Hexagonal Sc3Co2Zn4 from first principles

This crystal was built from Y3Co2In4 (P-6; itself a constructed crystal) by replacing In by Zn, then replacing Y by Sc.

How was it computed?
The geometry is from r2SCAN (our DFT code, 500 eV cutoff) under symmetry constraints. Values from the hybrid HSE06 (our DFT code) and PBEsol (our DFT code) follow a separate relaxation.

Computing times, on virtual CPUs of a shared AMD EPYC server
Method | k-points | One run
r2SCAN (our DFT code) | 5×5×8 | 93 s on 1 CPU
PBEsol (our DFT code) | 5×5×8 | 56 s on 1 CPU
rMS-RPBEl (VASP) | 5×5×8 | not given
revTPSS (VASP) | 5×5×8 | not given
HSE06 (our DFT code) | 5×5×8 | 96 s on 8 CPUs
HSE12s (our DFT code) | 5×5×8 | 1.8 min on 8 CPUs
One run is the wall time to compute the 9-atom cell from scratch, at fixed geometry with those k-points, plus any analysis of its bands, orbitals and charges, which differs between methods.

r2SCAN: This metal's shear constants change too much with the k-mesh or smearing to give. r2SCAN tends to overstate a metal's moments. HSE06 tends to make a metal's bands too wide and its moments too large, so a GGA is often nearer to measurement. The spins were started parallel, and another order may lie lower.

Where are the atoms?
The crystal is hexagonal (P-6). Its primitive cell in POSCAR format:
Sc3Co2Zn4
1.0
7.0986 0 0
-3.5493 6.1476 0
0 0 3.2588
Co Sc Zn
2 3 4
Direct
0 0 0
0.3333 0.6667 0.5
0.5964 0.9677 0
0.0323 0.6287 0
0.3713 0.4036 0
0.6667 0.3333 0.5
0.2726 0.0067 0.5
0.9933 0.2659 0.5
0.7341 0.7274 0.5

What is known of its stability?
At 0 K, the machine-learned potential SevenNet-l3i5 finds no imaginary vibration in a supercell of 36 atoms.

What does the calculation predict?
Formation energy (eV/atom): r2SCAN gives −0.277, HSE06 gives −0.254, PBEsol gives −0.323
Spin moment per atom (μB): r2SCAN gives 0.10, HSE06 gives 0.12, PBEsol gives 0.04
Volume per atom (Å³): r2SCAN gives 15.80, HSE06 gives 16.64, PBEsol gives 15.36
Bulk modulus (GPa): r2SCAN gives 89

It has no band gap in r2SCAN, and the states at the Fermi level are mainly Sc d and Co d. It has none in HSE06 or HSE12s either. The hybrid HSE12s in our DFT code disagrees on the spin moment per atom, giving 0.29 μB.